Crystal record: Cs2KNa3F6 (C2)

This crystal was built from CsNa2F3 (Immm; itself a constructed crystal) by replacing 25% of the Na by Li in an ordered pattern, then replacing Li by K.

r2SCAN: meta-GGA DFT (our DFT code), gave the structure
HSE06: hybrid DFT (VASP), at the r2SCAN geometry
PBEsol: plane-wave DFT (our DFT code), relaxed for itself

Computing times, on virtual CPUs of a shared AMD EPYC server
Method | k-points | One run
r2SCAN (our DFT code) | 5×4×5 | 81 s on 1 CPU
PBEsol (our DFT code) | 5×4×5 | 51 s on 1 CPU
HSE06 (VASP) | 3×3×3 | not given
HSE06+BSE (VASP) | 4×3×4 | not given
One run is the wall time to compute the 12-atom cell from scratch, at fixed geometry with those k-points, plus any analysis of its bands, orbitals and charges, which differs between methods. The time of a method with +BSE in its name includes its semilocal bands and screening, but not the run whose gap it borrows.

{"space_group": "C2 (No. 5)", "abc_angstrom": [6.113, 12.179, 6.121], "angles": [90, 100.64, 90], "sites": [["F", "2b", 0, 0.019, 0.5], ["F", "2a", 0, 0.4964, 0], ["F", "4c", 0.2404, 0.1983, 0.2358], ["F", "4c", 0.2624, 0.7864, 0.2352], ["K", "2b", 0, 0.8171, 0.5], ["Na", "2a", 0, 0.306, 0], ["Na", "2a", 0, 0.6854, 0], ["Na", "2b", 0, 0.196, 0.5], ["Cs", "2a", 0, 0.0043, 0], ["Cs", "2b", 0, 0.5065, 0.5]]}

Cs has 8 F at 3.01 to 3.32 Å; K has 5 F at 2.46 to 2.51 Å; Na has 5 F at 2.16 to 2.38 Å.

Property | r2SCAN | HSE06 | PBEsol
Band gap (eV) | 6.29 | 7.54 | 5.47
Formation energy (eV/atom) | −2.868 | n/a | −2.651
Volume per atom (Å³) | 18.66 | n/a | 18.56
Mean static permittivity | 7.2 | n/a | 8.7
Bulk modulus (GPa) | n/a | n/a | 31
Harmonic-mean electron mass (m_e) | 0.537 | n/a | 0.514

In r2SCAN the gap is direct; the valence edge is mainly F p. Excitons were added by the Bethe-Salpeter equation (HSE06+BSE, in VASP), on PBEsol bands moved rigidly to the gap of HSE06. In tests, such excitons' binding energies lay up to 35% above those of published calculations. The ions are held still. In a polar crystal their screening weakens the real binding, at times severalfold if it is well under 1 eV. The equation's k-mesh and limited bands can put its refractive index 5% off, or 10% near the absorption edge. HSE06's gap is often 1 to 3 eV too narrow in a wide-gap crystal, and about 1 eV in a thin film, which puts the excitons too low by as much, and an index up to 15% too high. In HSE06+BSE, the lowest direct exciton's binding energy is 1.45 eV, the lowest bright exciton's energy is 6.09 eV and the mean refractive index at 589 nm is 1.52. The binding energy counts from the smallest direct gap, and that exciton is bright.

At 0 K, r2SCAN finds no imaginary vibration at the zone centre.